Relaxed point defects in BaCa4Te5 (C2/m)

Each is one defect in a periodic cell, named by the atoms that it adds and removes. Nearby atoms may have rearranged, and its site needn't be the most stable one. Unless it was free, the lattice is the bulk crystal's, which may come from another functional.

One Te vacancy (Ba6Ca24Te29), relaxed in r2SCAN+rVV10:
59
Lattice="2.0659 6.869 9.7962 -2.0659 6.869 -9.7962 -15.2071 13.738 0.0138" pbc="T T T"
Ba -9.672 13.738 -9.785
Te -4.287 9.205 -8.752
Te -11.974 16.015 -8.731
Ca -6.27 11.448 -7.768
Ca -13.896 18.319 -7.749
Te -8.285 13.738 -6.708
Te -15.893 20.607 -6.706
Ca -2.819 9.166 -5.889
Ca -10.417 16.032 -5.876
Te -4.843 11.451 -4.888
Te -12.433 13.738 -4.872
Te -12.441 18.323 -4.881
Ca -6.862 9.162 -3.906
Ca -6.872 13.738 -3.896
Ca -14.465 16.03 -3.894
Ca -14.463 20.607 -3.914
Te -1.385 4.583 -3.076
Te -1.385 9.155 -3.076
Te -9.016 11.422 -3.061
Te -9.016 16.054 -3.061
Ca -3.386 6.869 -2.029
Ca -3.378 11.442 -2.019
Ca -10.983 13.738 -2.016
Ca -11.049 18.383 -2
Te -5.336 9.156 -1.066
Te -5.33 13.738 -1.058
Te -12.932 16.04 -1.058
Ba -7.611 11.442 0.006
Ba -15.206 13.738 0.008
Ba -7.611 16.034 0.006
Ba -15.105 18.418 -0.026
Ba -15.105 22.796 -0.026
Te -2.221 11.402 1.044
Te -2.265 6.869 1.065
Te -9.883 13.738 1.08
Te -9.908 18.33 1.066
Ca -4.204 9.159 2.028
Ca -4.174 13.738 2.009
Ca -11.83 16.026 2.047
Ca -11.819 20.607 2.097
Te -6.208 11.454 3.076
Te -6.208 16.022 3.076
Te -13.826 18.314 3.1
Te -13.826 22.9 3.1
Ca -0.759 6.869 3.913
Ca -0.753 11.441 3.907
Ca -8.348 13.738 3.911
Ca -8.351 18.313 3.92
Te -2.777 9.156 4.908
Te -2.775 13.738 4.896
Te -10.375 16.022 4.915
Ca -4.796 11.445 5.89
Ca -12.399 18.315 5.902
Te 0.678 6.869 6.715
Te -6.955 13.738 6.736
Ca -1.312 9.165 7.777
Ca -8.983 15.962 7.796
Te -3.27 11.451 8.73
Te -10.866 18.305 8.738
